Relaxed structures from a DFT study of interstitial F in a stack of monoclinic HfO2(010) between TiN(001) electrodes

They can include metastable forms and reference structures, such as a clean host or a free molecule. Learned potentials proposed many of the starting structures, and made any amorphous part.

A periodic cell (FHf56N60O112Ti60), relaxed in r2SCAN:
289
Lattice="10.59 0 0 3.6134 10.0883 0 0.1023 0.1834 29.9502" pbc="T T T"
Ti 7.374 0.626 0.043
Ti 3.29 1.351 0.019
Ti 8.024 4.868 0.019
N 5.956 5.271 0.013
N 12.416 6.123 0.018
Ti 6.276 7.375 0.02
Ti 8.647 9.066 0.006
N 6.575 9.445 0.013
N 9.411 0.211 0.06
N 5.307 1.054 0.06
Ti 9.697 2.325 0.064
Ti 5.704 3.142 0.051
Ti 1.477 4.082 0.06
N 10.708 8.632 0.065
Ti 4.476 9.806 0.062
Ti 12.695 8.216 0.161
Ti 9.425 0.238 2.146
N 7.375 0.641 2.136
Ti 5.313 1.046 2.146
N 3.264 1.471 2.08
Ti 1.209 1.886 2.086
N 9.743 2.331 2.108
Ti 7.692 2.754 2.117
N 5.636 3.162 2.099
Ti 3.579 3.592 2.065
N 1.521 3.995 2.104
Ti 10.065 4.443 2.109
N 8.003 4.85 2.095
Ti 5.949 5.271 2.105
N 3.893 5.681 2.092
Ti 12.419 6.087 2.137
N 10.368 6.53 2.117
Ti 8.313 6.947 2.114
N 6.267 7.354 2.1
Ti 4.221 7.766 2.091
N 12.734 8.204 2.132
N 8.62 9.041 2.125
Ti 6.58 9.449 2.121
N 4.509 9.875 2.113
Ti 10.655 8.622 2.162
N 9.43 0.212 4.229
N 5.317 1.059 4.234
Ti 3.263 1.475 4.207
N 1.21 1.89 4.19
Ti 9.742 2.315 4.21
N 7.685 2.744 4.223
Ti 5.629 3.171 4.184
N 3.579 3.572 4.207
Ti 1.523 3.999 4.207
N 10.055 4.419 4.228
Ti 8.001 4.842 4.234
N 5.946 5.254 4.227
Ti 3.895 5.671 4.232
N 12.426 6.096 4.242
N 8.315 6.938 4.24
Ti 6.258 7.348 4.239
N 4.203 7.77 4.216
Ti 12.732 8.199 4.248
N 6.568 9.453 4.231
Ti 4.511 9.865 4.214
Ti 7.376 0.643 4.263
Ti 10.365 6.517 4.267
N 10.677 8.624 4.264
Ti 8.627 9.028 4.258
Ti 9.449 0.204 6.323
N 7.374 0.641 6.338
Ti 5.307 1.087 6.317
N 3.264 1.466 6.319
Ti 1.231 1.894 6.279
N 9.742 2.306 6.31
Ti 7.659 2.763 6.326
Ti 3.584 3.557 6.329
N 1.527 3.986 6.327
Ti 5.934 5.234 6.35
N 3.887 5.665 6.347
N 10.37 6.504 6.346
Ti 4.204 7.756 6.337
N 12.736 8.196 6.345
N 4.517 9.864 6.315
N 5.622 3.159 6.371
Ti 10.051 4.393 6.352
N 7.992 4.833 6.354
Ti 12.427 6.092 6.359
Ti 8.319 6.919 6.372
N 6.258 7.337 6.35
Ti 10.667 8.614 6.394
N 8.625 9.043 6.356
Ti 6.571 9.441 6.355
Ti 7.371 0.748 8.327
N 1.226 1.874 8.344
Ti 3.255 1.475 8.396
Ti 9.8 2.213 8.356
N 7.662 2.741 8.424
Ti 1.543 3.931 8.386
Ti 7.94 4.761 8.421
Ti 3.893 5.668 8.424
Ti 10.375 6.484 8.375
Ti 6.243 7.302 8.416
N 4.199 7.765 8.418
Ti 12.768 8.265 8.39
Ti 8.631 9.092 8.379
Ti 4.502 9.872 8.365
N 9.436 0.206 8.498
N 5.331 1.064 8.451
N 3.546 3.543 8.453
N 10.044 4.332 8.489
N 12.429 6.126 8.525
N 8.354 6.924 8.533
N 6.572 9.42 8.529
Ti 5.568 3.138 8.648
N 5.927 5.238 8.567
N 10.653 8.675 8.649
O 3.196 1.306 10.444
O 9.968 2.148 10.404
O 10.419 6.07 10.379
O 3.777 5.586 10.495
O 6.511 7.267 10.54
O 4.546 9.823 10.465
F 7.72 0.913 10.59
O 5.257 3.352 10.601
O 1.527 4.14 10.565
O 8.002 4.925 10.585
O 12.523 8.411 10.631
O 8.57 9.003 10.62
Hf 9.978 4.064 10.77
Hf 6.471 9.441 10.761
Hf 12.516 6.266 10.851
Hf 10.591 9.153 10.927
Hf 8.521 6.867 10.972
Hf 9.818 0.275 11.206
Hf 5.706 5.289 11.264
Hf 3.234 3.056 11.352
O 10.22 7.579 12.03
O 5.1 6.706 12.542
O 1.746 2.704 12.74
O 9.714 4.241 12.787
O 4.134 4.261 12.826
O 12.58 6.123 12.829
O 6.312 9.339 12.82
O 9.489 1.472 12.877
O 4.262 1.689 12.86
O 6.735 4.292 12.882
O 3.377 9.157 12.877
O 11.097 9.66 12.927
O 8.163 6.768 13.01
Hf 4.82 8.09 13.795
Hf 10.78 2.794 13.869
Hf 5.441 3.037 13.878
Hf 9.98 7.903 13.962
Hf 8.203 5.061 14.134
Hf 3.754 0.304 14.265
Hf 2.929 5.21 14.294
Hf 12.692 10.086 14.28
O 9.987 6.186 14.879
O 10.758 1.137 15.037
O 5.509 1.253 14.973
O 4.52 6.302 15.015
O 8.599 8.88 15.126
O 1.529 3.865 15.243
O 4.212 3.766 15.4
O 6.828 3.786 15.356
O 9.461 3.767 15.388
O 11.264 8.773 15.366
O 5.999 8.904 15.36
O 3.333 8.783 15.458
O 8.159 1.202 15.705
O 2.805 1.289 15.671
O 7.314 6.249 15.664
O 12.581 6.26 15.786
Hf 6.464 0.184 16.392
Hf 5.597 5.221 16.395
Hf 10.883 5.17 16.411
Hf 1.119 0.111 16.469
Hf 8.18 2.928 16.846
Hf 7.328 7.946 16.806
Hf 2.878 2.951 16.877
Hf 12.637 7.948 16.899
O 1.175 1.877 17.543
O 6.468 1.855 17.546
O 5.632 6.934 17.519
O 10.868 6.901 17.527
O 8.762 9.326 17.778
O 4.314 4.325 17.896
O 9.603 4.305 17.898
O 3.475 9.357 17.947
O 1.662 4.324 17.953
O 6.954 4.32 17.97
O 6.133 9.358 17.97
O 11.407 9.356 17.989
O 3.816 1.868 18.311
O 9.089 1.86 18.341
O 8.238 6.908 18.33
O 2.959 6.905 18.377
Hf 5.549 2.935 19.008
Hf 10.818 2.924 19.01
Hf 4.699 7.957 19.03
Hf 9.967 7.96 18.991
Hf 3.788 0.134 19.423
Hf 8.242 5.157 19.442
Hf 9.067 0.136 19.451
Hf 2.962 5.168 19.456
O 5.529 1.188 20.111
O 10.803 1.193 20.101
O 4.697 6.213 20.105
O 9.976 6.23 20.111
O 1.535 3.784 20.46
O 6.833 3.765 20.483
O 5.96 8.84 20.469
O 8.608 8.84 20.535
O 11.249 8.821 20.498
O 4.188 3.78 20.578
O 9.465 3.769 20.563
O 3.317 8.832 20.567
O 2.881 1.178 20.9
O 7.307 6.225 20.897
O 12.649 6.226 20.95
O 8.163 1.174 20.968
Hf 6.426 0.146 21.608
Hf 1.12 0.176 21.584
Hf 5.618 5.161 21.603
Hf 10.899 5.167 21.573
Hf 2.904 2.873 22.043
Hf 7.315 7.941 21.993
Hf 12.628 7.965 22.023
Hf 8.229 2.878 22.105
O 1.164 1.89 22.683
O 5.581 6.906 22.704
O 10.931 6.855 22.746
O 6.466 1.816 22.825
O 9.615 4.366 23.035
O 1.753 4.282 23.097
O 4.325 4.302 23.112
O 6.946 4.268 23.104
O 11.406 9.328 23.123
O 3.449 9.422 23.056
O 6.125 9.364 23.075
O 8.731 9.361 23.088
O 8.249 6.879 23.435
O 9.276 1.849 23.544
O 3.742 1.849 23.602
O 2.953 6.983 23.587
Hf 10.888 3.061 24.204
Hf 9.94 7.919 24.165
Hf 4.709 8.125 24.156
Hf 5.469 2.913 24.267
Hf 3.007 5.231 24.544
Hf 8.177 5.162 24.592
Hf 7.342 10.089 24.631
Hf 12.617 10.12 24.648
O 5.198 1.26 25.529
O 11.868 4.811 25.466
O 4.729 6.569 25.528
O 0.92 1.846 25.63
O 9.375 3.783 25.629
O 6.802 3.923 25.602
O 9.621 6.357 25.579
O 8.555 8.727 25.596
O 11.15 8.889 25.57
O 5.864 9.069 25.617
O 4.142 3.973 25.721
O 3.297 8.876 25.69
O 7.964 1.359 25.757
Hf 9.998 10.152 26.622
Hf 6.03 5.425 26.915
Hf 10.528 4.857 27.042
Hf 7.913 2.858 27.212
Hf 8.492 7.265 27.23
Hf 4.561 8.119 27.209
Hf 1.16 1.812 27.616
O 8.126 5.055 27.733
O 3.186 1.798 27.794
Hf 3.718 3.727 27.765
O 4.117 5.909 27.848
O 6.432 7.353 27.753
O 9.876 2.781 27.879
O 5.835 3.497 27.884
O 1.641 4.016 27.879
O 10.382 6.642 27.929
O 4.497 9.974 27.936
O 8.908 9.148 27.985
O 7.343 1.065 28.054
N 4.279 7.97 29.761
N 1.286 2.04 29.886
N 7.806 2.953 29.894
N 3.687 3.766 29.884
N 10.163 4.629 29.939
Ti 3.992 5.957 29.945
Ti 10.497 6.73 29.938
N 8.416 7.133 29.874

A periodic cell (FHf56N60O112Ti60), relaxed in r2SCAN:
289
Lattice="10.59 0 0 3.6134 10.0883 0 0.1023 0.1834 29.9502" pbc="T T T"
Ti 3.209 1.463 0.036
N 9.981 4.545 0.021
Ti 7.945 4.959 0.032
N 5.875 5.375 0.038
N 12.334 6.231 0.033
Ti 6.204 7.471 0.035
N 6.492 9.551 0.025
N 9.327 0.319 0.072
Ti 7.282 0.746 0.065
N 5.219 1.163 0.072
Ti 9.621 2.436 0.083
Ti 5.622 3.256 0.062
Ti 11.99 4.189 0.072
N 10.62 8.741 0.076
Ti 4.384 9.902 0.08
Ti 12.608 8.325 0.175
N 3.162 1.6 2.099
Ti 1.107 2.018 2.107
N 9.643 2.459 2.131
Ti 7.593 2.882 2.143
N 5.535 3.289 2.123
Ti 3.48 3.724 2.078
N 12.014 4.125 2.125
Ti 9.968 4.566 2.126
N 7.905 4.974 2.112
Ti 5.846 5.393 2.118
N 3.794 5.809 2.108
N 10.271 6.654 2.129
Ti 8.216 7.072 2.13
N 6.166 7.48 2.102
Ti 4.118 7.892 2.107
N 12.632 8.333 2.146
N 8.519 9.17 2.12
Ti 6.477 9.577 2.131
N 4.408 10.004 2.131
Ti 9.325 0.369 2.157
N 7.273 0.771 2.151
Ti 5.211 1.177 2.16
Ti 12.321 6.215 2.152
Ti 10.555 8.753 2.175
N 5.198 1.209 4.241
Ti 3.139 1.636 4.226
N 1.088 2.05 4.217
Ti 9.623 2.478 4.238
N 7.567 2.896 4.248
Ti 5.507 3.321 4.228
N 3.458 3.729 4.232
Ti 11.994 4.157 4.235
Ti 7.887 4.992 4.247
N 5.827 5.406 4.243
N 8.196 7.091 4.231
Ti 6.132 7.502 4.232
N 4.083 7.925 4.23
N 6.444 9.609 4.234
Ti 4.386 10.028 4.234
N 9.305 0.372 4.256
Ti 7.257 0.793 4.267
N 9.937 4.578 4.258
Ti 3.774 5.82 4.26
N 12.308 6.252 4.268
Ti 10.255 6.668 4.276
Ti 12.614 8.355 4.262
N 10.56 8.777 4.268
Ti 8.505 9.186 4.263
Ti 5.177 1.25 6.321
N 3.117 1.647 6.335
Ti 1.072 2.092 6.313
N 9.597 2.503 6.342
Ti 8.173 7.096 6.332
N 6.115 7.519 6.343
Ti 4.058 7.933 6.347
N 8.481 9.217 6.328
Ti 6.407 9.63 6.345
N 4.365 10.058 6.318
Ti 9.295 0.399 6.372
N 7.233 0.819 6.386
Ti 7.534 2.924 6.351
N 5.487 3.329 6.381
Ti 3.433 3.736 6.371
N 11.978 4.178 6.367
Ti 9.924 4.603 6.407
N 7.86 5.013 6.373
Ti 5.8 5.414 6.372
N 3.755 5.837 6.377
Ti 12.302 6.275 6.398
N 10.237 6.698 6.385
N 12.602 8.377 6.36
Ti 10.548 8.796 6.379
Ti 8.466 9.235 8.303
Ti 4.307 10.099 8.348
N 5.156 1.222 8.426
Ti 3.091 1.676 8.395
N 1.044 2.105 8.38
Ti 9.59 2.53 8.399
Ti 11.976 4.157 8.434
Ti 7.8 5.061 8.435
Ti 3.792 5.848 8.445
Ti 10.196 6.756 8.425
N 8.175 7.142 8.411
Ti 6.098 7.514 8.429
N 4.05 7.96 8.415
Ti 12.623 8.417 8.42
N 9.266 0.452 8.545
Ti 7.188 0.885 8.457
N 7.515 2.938 8.455
Ti 5.473 3.267 8.519
N 3.394 3.734 8.539
N 6.388 9.651 8.529
N 9.889 4.652 8.609
N 5.8 5.414 8.612
N 12.304 6.323 8.601
N 10.49 8.831 8.608
O 6.19 7.63 10.422
F 8.364 9.146 10.43
O 2.98 1.553 10.474
O 9.627 2.608 10.461
O 5.211 3.3 10.544
O 12.487 8.504 10.531
O 4.235 10.098 10.479
O 7.347 0.727 10.614
O 11.953 4.431 10.606
O 3.801 5.661 10.639
O 7.858 5.405 10.688
Hf 6.085 9.718 10.688
Hf 9.816 4.567 10.844
O 10.344 6.774 10.779
Hf 9.38 0.694 10.889
Hf 12.57 6.472 10.929
Hf 10.496 8.961 11.01
Hf 3.19 3.359 11.212
Hf 5.813 5.06 11.214
Hf 7.76 7.375 11.737
O 9.092 8.781 12.633
O 6.549 9.076 12.638
O 4.338 4.302 12.741
O 6.178 6.499 12.694
O 9.62 1.212 12.831
O 6.933 3.927 12.809
O 9.807 4.01 12.804
O 11.516 8.961 12.847
O 4.235 1.59 12.908
O 1.978 3.214 12.9
O 12.448 6.131 12.916
O 3.662 8.599 12.94
O 8.798 6.379 13.083
Hf 5.544 2.833 13.813
Hf 10.904 2.626 13.856
Hf 5.095 7.734 13.893
Hf 10.252 7.645 13.97
Hf 13.029 9.686 14.148
Hf 7.722 10.101 14.122
Hf 8.35 4.744 14.19
Hf 2.856 4.894 14.18
O 0.514 0.838 14.803
O 5.848 0.971 14.763
O 4.603 6.006 14.834
O 10.081 5.938 15.062
O 6.271 8.704 15.243
O 9.579 3.437 15.329
O 1.586 3.604 15.342
O 4.289 3.553 15.316
O 8.918 8.595 15.287
O 6.917 3.562 15.352
O 11.544 8.53 15.354
O 3.631 8.546 15.518
O 7.384 6.052 15.577
O 8.428 0.912 15.711
O 3.132 1.014 15.663
O 2.182 6 15.797
Hf 5.685 5.025 16.328
Hf 10.303 10.028 16.343
Hf 4.974 10.014 16.405
Hf 11.041 4.985 16.487
Hf 3.029 2.72 16.814
Hf 8.306 2.65 16.81
Hf 7.534 7.74 16.776
Hf 12.837 7.745 16.889
O 5.745 6.754 17.431
O 6.569 1.645 17.464
O 1.283 1.677 17.457
O 11.088 6.706 17.595
O 4.444 4.132 17.837
O 8.937 9.157 17.822
O 7.078 4.115 17.94
O 9.725 4.098 17.873
O 6.321 9.148 17.906
O 3.651 9.194 17.941
O 1.818 4.09 17.996
O 11.582 9.161 17.967
O 3.93 1.701 18.322
O 8.401 6.7 18.276
O 9.203 1.685 18.36
O 3.128 6.719 18.372
Hf 10.959 2.741 18.988
Hf 5.679 2.764 18.957
Hf 4.855 7.785 18.981
Hf 10.118 7.801 18.982
Hf 3.086 4.99 19.447
Hf 8.356 4.967 19.412
Hf 12.825 10.044 19.436
Hf 7.547 10.053 19.395
O 5.671 1.029 20.075
O 10.952 1.023 20.066
O 4.835 6.045 20.068
O 10.071 6.071 20.107
O 6.089 8.699 20.424
O 1.636 3.629 20.476
O 6.944 3.607 20.467
O 9.585 3.602 20.537
O 8.742 8.68 20.534
O 11.373 8.68 20.484
O 4.307 3.617 20.551
O 3.454 8.664 20.559
O 3.019 1.02 20.908
O 7.419 6.071 20.866
O 12.762 6.076 20.935
O 8.3 1.02 20.974
Hf 5.72 5.021 21.577
Hf 10.995 5.038 21.558
Hf 4.852 10.122 21.571
Hf 10.153 10.107 21.595
Hf 7.417 7.803 21.95
Hf 2.984 2.738 22.013
Hf 12.73 7.836 22
Hf 8.316 2.754 22.073
O 1.242 1.756 22.677
O 11.026 6.735 22.74
O 5.673 6.777 22.678
O 6.542 1.701 22.81
O 9.675 4.262 23.005
O 6.228 9.221 23.047
O 3.536 9.316 23.038
O 1.823 4.146 23.097
O 7.023 4.141 23.095
O 4.393 4.191 23.085
O 11.501 9.205 23.112
O 8.826 9.261 23.072
O 8.348 6.78 23.405
O 9.345 1.751 23.546
O 3.813 1.748 23.6
O 3.044 6.881 23.567
Hf 10.027 7.832 24.145
Hf 4.791 8.014 24.124
Hf 5.532 2.823 24.243
Hf 10.934 2.972 24.186
Hf 3.036 5.129 24.515
Hf 8.207 5.095 24.572
Hf 7.412 9.997 24.596
Hf 12.669 10.048 24.638
O 11.887 4.782 25.447
O 5.253 1.192 25.523
O 4.775 6.503 25.507
O 9.389 3.745 25.611
O 6.8 3.892 25.605
O 9.64 6.307 25.579
O 8.621 8.663 25.576
O 11.198 8.832 25.567
O 5.897 9.039 25.592
O 0.918 1.819 25.664
O 4.147 3.912 25.722
O 3.339 8.807 25.663
O 8.034 1.295 25.789
Hf 10.046 10.108 26.622
Hf 6.015 5.442 26.888
Hf 10.51 4.89 27.006
Hf 7.892 2.867 27.201
Hf 8.464 7.276 27.215
Hf 4.565 8.163 27.193
Hf 1.116 1.861 27.647
O 8.092 5.083 27.728
O 6.411 7.372 27.746
O 3.132 1.877 27.843
Hf 3.674 3.803 27.769
O 4.08 5.983 27.841
O 9.836 2.846 27.901
O 5.785 3.568 27.909
O 1.595 4.091 27.899
O 10.337 6.678 27.934
O 4.444 10.017 27.933
O 8.851 9.188 27.969
O 7.259 1.13 28.064
N 4.201 8.067 29.784
N 1.205 2.14 29.91
N 7.726 3.051 29.919
N 3.61 3.874 29.899
Ti 3.908 6.063 29.947
Ti 10.41 6.828 29.946
N 8.339 7.229 29.884
Ti 8.662 9.354 29.935

A periodic cell (FHf56N60O112Ti60), relaxed in r2SCAN:
289
Lattice="10.59 0 0 3.6134 10.0883 0 0.1023 0.1834 29.9502" pbc="T T T"
Ti 7.396 0.612 0.042
Ti 3.313 1.338 0.016
Ti 5.725 3.131 0.045
Ti 8.046 4.859 0.012
N 5.979 5.26 0.003
N 12.439 6.113 0.011
Ti 6.297 7.367 0.015
Ti 8.671 9.055 0.006
N 6.598 9.434 0.01
N 9.435 0.201 0.052
N 5.33 1.044 0.056
Ti 9.719 2.314 0.058
Ti 1.497 4.071 0.051
N 10.731 8.622 0.058
Ti 4.497 9.798 0.056
Ti 12.718 8.207 0.153
Ti 9.45 0.227 2.144
N 7.399 0.63 2.127
Ti 5.338 1.032 2.142
N 3.291 1.458 2.074
Ti 1.237 1.875 2.075
N 9.769 2.32 2.095
Ti 7.714 2.743 2.109
N 5.662 3.149 2.096
Ti 3.607 3.58 2.057
N 1.548 3.984 2.09
Ti 10.089 4.432 2.102
N 8.028 4.84 2.088
Ti 5.975 5.26 2.096
N 3.919 5.67 2.083
Ti 12.445 6.077 2.128
N 10.393 6.52 2.112
Ti 8.336 6.939 2.104
N 6.293 7.343 2.095
Ti 4.247 7.754 2.08
N 12.76 8.194 2.122
N 8.646 9.029 2.126
Ti 6.607 9.436 2.118
N 4.535 9.863 2.104
Ti 10.68 8.611 2.157
N 9.458 0.203 4.22
Ti 7.405 0.627 4.244
N 5.349 1.043 4.234
Ti 3.294 1.46 4.197
N 1.242 1.878 4.176
Ti 9.773 2.3 4.191
N 7.716 2.728 4.212
Ti 5.662 3.157 4.189
N 3.61 3.56 4.191
Ti 1.558 3.985 4.19
N 10.086 4.407 4.205
Ti 8.029 4.834 4.23
N 5.975 5.242 4.214
Ti 3.925 5.663 4.218
N 12.455 6.086 4.229
N 8.344 6.925 4.239
Ti 6.29 7.335 4.233
N 4.232 7.76 4.203
Ti 12.758 8.191 4.236
N 6.598 9.441 4.229
Ti 4.54 9.855 4.203
Ti 10.391 6.511 4.256
N 10.705 8.611 4.268
Ti 8.658 9.008 4.26
Ti 9.468 0.196 6.301
Ti 5.353 1.053 6.326
N 3.301 1.449 6.313
Ti 1.264 1.877 6.263
N 9.779 2.293 6.295
Ti 7.695 2.723 6.311
Ti 3.622 3.539 6.304
N 1.566 3.974 6.292
Ti 10.1 4.379 6.308
N 8.027 4.814 6.336
Ti 5.958 5.231 6.335
N 3.92 5.659 6.327
Ti 12.458 6.091 6.342
N 10.402 6.494 6.346
N 6.291 7.327 6.341
Ti 4.237 7.757 6.323
N 12.764 8.191 6.337
N 4.547 9.858 6.307
N 7.41 0.625 6.354
N 5.659 3.143 6.364
Ti 8.359 6.914 6.385
Ti 10.693 8.61 6.415
N 8.656 9.026 6.363
Ti 6.608 9.429 6.354
N 1.267 1.875 8.331
Ti 1.606 3.92 8.329
Ti 7.996 4.724 8.347
N 9.486 0.209 8.428
Ti 7.434 0.767 8.422
Ti 3.287 1.45 8.388
Ti 9.835 2.276 8.352
N 7.706 2.745 8.421
N 3.597 3.535 8.4
N 10.1 4.318 8.42
Ti 3.925 5.683 8.4
Ti 10.407 6.359 8.386
Ti 6.274 7.272 8.404
N 4.229 7.765 8.39
Ti 12.801 8.264 8.379
Ti 8.643 9.092 8.393
Ti 4.532 9.872 8.365
N 5.362 1.05 8.46
N 5.966 5.222 8.528
N 12.45 6.132 8.517
N 6.593 9.397 8.535
Ti 5.6 3.142 8.56
N 8.402 6.872 8.59
N 10.677 8.654 8.636
O 10.009 2.166 10.373
O 1.814 4.14 10.43
O 7.804 0.789 10.516
O 3.223 1.24 10.463
O 3.819 5.773 10.458
O 10.414 5.786 10.452
O 4.51 9.821 10.451
O 5.202 3.406 10.621
F 7.852 4.887 10.623
O 6.532 7.208 10.568
O 12.577 8.39 10.601
O 8.548 8.944 10.652
Hf 12.532 6.341 10.83
Hf 10.601 9.162 10.83
Hf 6.413 9.376 10.768
Hf 8.611 6.842 10.921
Hf 10.529 3.846 11.134
Hf 9.724 0.327 11.2
Hf 3.331 2.986 11.339
Hf 5.619 5.369 11.305
O 10.304 7.505 11.957
O 1.337 2.92 12.497
O 5.03 6.754 12.589
O 4.066 4.275 12.836
O 12.526 6.066 12.804
O 6.263 9.359 12.845
O 9.405 1.491 12.921
O 4.064 1.756 12.948
O 9.592 4.23 12.877
O 6.658 4.363 12.917
O 3.313 9.166 12.892
O 8.193 6.793 12.986
O 11.037 9.581 12.984
Hf 4.763 8.143 13.834
Hf 5.396 3.065 13.913
Hf 9.964 7.89 13.889
Hf 10.649 2.791 14.009
Hf 8.153 5.102 14.151
Hf 3.725 0.274 14.303
Hf 2.895 5.238 14.302
Hf 12.624 10.052 14.275
O 5.509 1.243 14.922
O 9.964 6.192 14.892
O 10.762 1.09 15.033
O 4.485 6.318 15.04
O 8.588 8.87 15.134
O 1.5 3.851 15.223
O 4.173 3.782 15.413
O 6.784 3.795 15.374
O 9.411 3.777 15.439
O 11.23 8.75 15.393
O 5.979 8.912 15.387
O 3.302 8.774 15.48
O 8.144 1.199 15.725
O 2.798 1.283 15.709
O 7.279 6.267 15.68
O 12.547 6.258 15.805
Hf 6.44 0.168 16.379
Hf 5.562 5.24 16.414
Hf 10.851 5.193 16.429
Hf 1.097 0.106 16.509
Hf 7.317 7.954 16.826
Hf 8.13 2.921 16.88
Hf 2.852 2.954 16.896
Hf 12.606 7.954 16.916
O 1.134 1.889 17.54
O 6.416 1.855 17.537
O 5.613 6.944 17.54
O 10.844 6.899 17.554
O 8.741 9.332 17.786
O 4.289 4.329 17.906
O 9.575 4.311 17.92
O 1.637 4.327 17.958
O 6.923 4.323 17.988
O 3.449 9.359 17.967
O 6.112 9.365 17.989
O 11.38 9.362 18.002
O 3.78 1.879 18.336
O 8.219 6.912 18.344
O 9.051 1.866 18.365
O 2.938 6.907 18.388
Hf 5.524 2.938 19.023
Hf 10.791 2.932 19.026
Hf 9.945 7.968 19.012
Hf 4.677 7.957 19.054
Hf 3.77 0.137 19.439
Hf 9.045 0.136 19.468
Hf 2.941 5.17 19.467
Hf 8.223 5.159 19.457
O 5.516 1.189 20.118
O 10.788 1.193 20.105
O 4.677 6.214 20.118
O 9.955 6.236 20.129
O 1.518 3.788 20.464
O 6.817 3.766 20.492
O 5.945 8.843 20.482
O 8.592 8.844 20.545
O 11.234 8.824 20.51
O 4.172 3.782 20.585
O 9.449 3.772 20.575
O 3.301 8.835 20.58
O 2.869 1.179 20.914
O 7.289 6.23 20.906
O 8.151 1.176 20.982
O 12.634 6.23 20.958
Hf 1.106 0.181 21.596
Hf 6.414 0.15 21.622
Hf 5.607 5.163 21.616
Hf 10.887 5.171 21.584
Hf 7.302 7.944 22.008
Hf 12.618 7.966 22.039
Hf 2.896 2.875 22.056
Hf 8.22 2.88 22.12
O 1.153 1.896 22.687
O 5.57 6.91 22.714
O 6.457 1.82 22.832
O 10.924 6.857 22.755
O 9.608 4.368 23.044
O 1.747 4.288 23.101
O 4.317 4.305 23.118
O 6.939 4.273 23.112
O 11.398 9.331 23.131
O 3.441 9.424 23.066
O 6.114 9.369 23.084
O 8.721 9.364 23.096
O 8.242 6.881 23.441
O 9.27 1.851 23.549
O 3.734 1.852 23.61
O 2.944 6.985 23.598
Hf 10.885 3.065 24.214
Hf 9.934 7.922 24.174
Hf 4.703 8.129 24.172
Hf 5.464 2.917 24.279
Hf 3.005 5.233 24.555
Hf 8.176 5.164 24.6
Hf 7.337 10.091 24.642
Hf 12.618 10.12 24.658
O 5.198 1.261 25.532
O 11.866 4.802 25.47
O 4.731 6.566 25.533
O 0.916 1.835 25.625
O 9.377 3.782 25.634
O 6.806 3.922 25.606
O 9.624 6.357 25.58
O 8.552 8.728 25.601
O 11.15 8.889 25.576
O 5.866 9.066 25.623
O 4.144 3.969 25.72
O 3.297 8.874 25.7
O 7.962 1.361 25.756
Hf 10 10.154 26.627
Hf 6.042 5.421 26.925
Hf 10.534 4.848 27.055
Hf 7.924 2.851 27.217
Hf 8.504 7.261 27.235
Hf 4.566 8.108 27.225
Hf 1.176 1.804 27.611
O 8.142 5.051 27.734
O 3.203 1.785 27.782
Hf 3.733 3.713 27.766
O 4.13 5.896 27.847
O 6.444 7.35 27.754
O 9.891 2.772 27.875
O 5.85 3.484 27.879
O 1.657 4.006 27.872
O 10.399 6.64 27.925
O 4.516 9.969 27.933
O 8.92 9.143 27.987
O 7.362 1.053 28.053
N 4.3 7.96 29.746
N 1.307 2.03 29.877
N 7.827 2.944 29.885
N 3.708 3.754 29.879
N 10.185 4.621 29.925
Ti 4.015 5.945 29.941
Ti 10.521 6.724 29.934
N 8.438 7.124 29.868
